Relaxed structures from a DFT study of one Ru atom on free-standing graphene with a single C vacancy, at 4% biaxial tension

They can include metastable forms and reference structures, such as a clean host or a free molecule. Learned potentials proposed many of the starting structures, and made any amorphous part.

A slab (C71Ru, net moment 2 μB), relaxed in r2SCAN+rVV10:
72
Lattice="15.3176 0 0 -7.6588 13.2655 0 0 0 14" pbc="T T F"
C 5.133 -0.001 6.423
C 7.657 0.001 6.417
C 10.18 -0.001 6.426
C 5.116 1.473 6.428
C 7.657 1.474 6.419
C 10.198 1.473 6.431
C 3.834 2.215 6.446
C 6.384 2.213 6.421
C 8.93 2.212 6.423
C 11.479 2.215 6.449
C -1.294 3.731 6.444
C 1.291 3.731 6.442
C 3.833 3.696 6.428
C 6.383 3.686 6.421
C 8.932 3.686 6.423
C 11.481 3.696 6.431
C -2.568 4.448 6.425
C 2.564 4.448 6.423
C 5.107 4.424 6.421
C 7.657 4.422 6.421
C 10.207 4.425 6.423
C -0.002 4.454 6.435
C -2.559 5.909 6.417
C -0.002 5.912 6.418
C 2.555 5.909 6.415
C 5.104 5.896 6.418
C 7.657 5.894 6.423
C 10.21 5.896 6.42
C -1.28 6.643 6.415
C 1.276 6.643 6.414
C 3.828 6.633 6.416
C 6.38 6.629 6.422
C 8.934 6.629 6.423
C 11.486 6.633 6.417
C -3.822 8.097 6.417
C -1.275 8.109 6.413
C 1.272 8.108 6.413
C 3.818 8.097 6.417
C 6.374 8.097 6.43
C 8.94 8.097 6.431
C -5.092 8.819 6.425
C -2.547 8.838 6.415
C -0.002 8.844 6.412
C 2.543 8.838 6.415
C 5.088 8.819 6.425
C 7.657 8.836 6.448
C -5.076 10.281 6.444
C -2.541 10.31 6.418
C -0.002 10.314 6.413
C 2.537 10.31 6.419
C 5.072 10.281 6.445
C -3.804 11.039 6.436
C 3.8 11.039 6.437
C -1.269 11.051 6.414
C 1.265 11.051 6.415
C -3.783 12.519 6.443
C -1.265 12.526 6.416
C 1.261 12.526 6.417
C 3.779 12.519 6.446
C 2.571 1.485 6.511
C 12.744 1.485 6.514
C -1.3 2.281 6.526
C 1.296 2.28 6.523
C 7.658 10.295 6.513
C -6.335 11.001 6.526
C 6.331 11.002 6.525
C -5.037 13.249 6.525
C 5.033 13.249 6.527
C -0.002 1.653 6.694
C -6.23 12.439 6.697
C 6.226 12.439 6.695
Ru 15.315 0.001 7.588
